Relaxed surfaces of SrCa2Ni3 (C2/m)

Miller indices refer to the conventional cell with roughly a = 6.9 Å, b = 11.9 Å, c = 7.9 Å, beta = 106.8°. A slab's termination, or an adsorbate's site, needn't be the most stable one. Unless it was free, the lattice is the bulk crystal's, which may come from another functional.

A (001) slab (8 Ca, 12 Ni and 4 Sr atoms), relaxed in RPBE:
24
Lattice="6.8649 0 0 -3.4325 5.9456 0 0 0 27.1525" pbc="T T F"
Sr 0.035 0 7.549
Ca 3.469 1.982 7.804
Ca 0.036 3.964 7.804
Ni 2.325 0 9.668
Ni 4.612 0 9.68
Ni -1.109 1.981 9.669
Ni 1.18 1.982 9.668
Ni -2.253 3.964 9.668
Ni 2.323 3.965 9.669
Ca 3.459 1.997 11.64
Ca 0.026 3.948 11.64
Sr 0.056 0 11.818
Sr 4.455 0 15.334
Ca 1.052 1.997 15.512
Ca 4.485 3.948 15.512
Ni 2.186 0 17.485
Ni 6.764 0 17.472
Ni 3.331 1.982 17.485
Ni 5.62 1.981 17.484
Ni -0.101 3.964 17.485
Ni 2.188 3.965 17.484
Ca 1.042 1.982 19.348
Ca 4.475 3.964 19.348
Sr 4.476 0 19.604

A (001) slab with H added as an adsorbate (8 Ca, 1 H, 12 Ni and 4 Sr atoms), relaxed in RPBE with the first 12 atoms held:
25
Lattice="6.8649 0 0 -3.4325 5.9456 0 0 0 27.1525" pbc="T T F"
Sr 0.035 0 6.299
Ca 3.469 1.982 6.554
Ca 0.036 3.964 6.554
Ni 2.325 0 8.418
Ni 4.612 0 8.43
Ni -1.109 1.981 8.419
Ni 1.18 1.982 8.418
Ni -2.253 3.964 8.418
Ni 2.323 3.965 8.419
Ca 3.459 1.997 10.39
Ca 0.026 3.948 10.39
Sr 0.056 0 10.568
Sr 4.489 0 14.111
Ca 1.111 2.019 14.286
Ca 4.544 3.926 14.286
Ni 6.816 0 16.089
Ni 2.249 0 16.219
Ni 5.668 1.987 16.244
Ni 2.236 3.958 16.244
Ni 3.383 1.984 16.302
Ni -0.049 3.961 16.302
Ca 1.04 1.845 18.142
Ca 4.473 4.101 18.142
Sr 4.671 0 18.379
H 0.176 0 19.38

A (001) slab with H added as an adsorbate (8 Ca, 1 H, 12 Ni and 4 Sr atoms), relaxed in RPBE with the first 12 atoms held:
25
Lattice="6.8649 0 0 -3.4325 5.9456 0 0 0 27.1525" pbc="T T F"
Sr 0.035 0 6.299
Ca 3.469 1.982 6.554
Ca 0.036 3.964 6.554
Ni 2.325 0 8.418
Ni 4.612 0 8.43
Ni -1.109 1.981 8.419
Ni 1.18 1.982 8.418
Ni -2.253 3.964 8.418
Ni 2.323 3.965 8.419
Ca 3.459 1.997 10.39
Ca 0.026 3.948 10.39
Sr 0.056 0 10.568
Sr 1.025 5.943 14.118
Ca 1.076 1.988 14.292
Ca 4.471 3.955 14.292
Ni 5.621 1.973 16.159
Ni -0.094 3.967 16.163
Ni 2.189 0 16.285
Ni 3.333 1.98 16.285
Ni 2.194 3.962 16.284
Ni 3.337 5.942 16.27
Ca 0.928 2.046 18.149
Ca 4.597 3.892 18.148
Sr 4.481 0 18.36
H -0.679 2.953 19.537

A (001) slab with CO added as an adsorbate (1 C, 8 Ca, 12 Ni, 1 O and 4 Sr atoms), relaxed in RPBE with the first 12 atoms held:
26
Lattice="6.8649 0 0 -3.4325 5.9456 0 0 0 27.1525" pbc="T T F"
Sr 0.035 0 6.299
Ca 3.469 1.982 6.554
Ca 0.036 3.964 6.554
Ni 2.325 0 8.418
Ni 4.612 0 8.43
Ni -1.109 1.981 8.419
Ni 1.18 1.982 8.418
Ni -2.253 3.964 8.418
Ni 2.323 3.965 8.419
Ca 3.459 1.997 10.39
Ca 0.026 3.948 10.39
Sr 0.056 0 10.568
Sr 4.47 0.019 14.107
Ca 1.061 2.027 14.287
Ca 4.495 3.959 14.288
Ni 2.203 0.027 16.199
Ni 6.773 0.022 16.192
Ni 3.349 2.009 16.247
Ni -0.083 3.981 16.226
Ni 5.633 2.002 16.26
Ni 2.202 3.983 16.268
Ca 1.054 1.958 18.146
Ca 4.516 4.044 18.135
Sr 4.464 0.013 18.393
C -1.586 5.804 19.71
O 2.403 0.879 20.105

A (001) slab with CO added as an adsorbate (1 C, 8 Ca, 12 Ni, 1 O and 4 Sr atoms), relaxed in RPBE with the first 12 atoms held:
26
Lattice="6.8649 0 0 -3.4325 5.9456 0 0 0 27.1525" pbc="T T F"
Sr 0.035 0 6.299
Ca 3.469 1.982 6.554
Ca 0.036 3.964 6.554
Ni 2.325 0 8.418
Ni 4.612 0 8.43
Ni -1.109 1.981 8.419
Ni 1.18 1.982 8.418
Ni -2.253 3.964 8.418
Ni 2.323 3.965 8.419
Ca 3.459 1.997 10.39
Ca 0.026 3.948 10.39
Sr 0.056 0 10.568
Sr 1.006 5.93 14.116
Ca 1.034 1.978 14.298
Ca 4.477 3.93 14.299
Ni 3.315 1.956 16.25
Ni 2.163 3.945 16.21
Ni 3.315 5.932 16.235
Ni 5.606 1.961 16.275
Ni -0.119 3.944 16.276
Ni -1.261 5.926 16.278
Ca 1.061 1.978 18.128
Ca 4.391 3.944 18.133
Sr 1.063 5.909 18.39
C 2.857 3.848 20.297
O 2.525 3.805 21.422
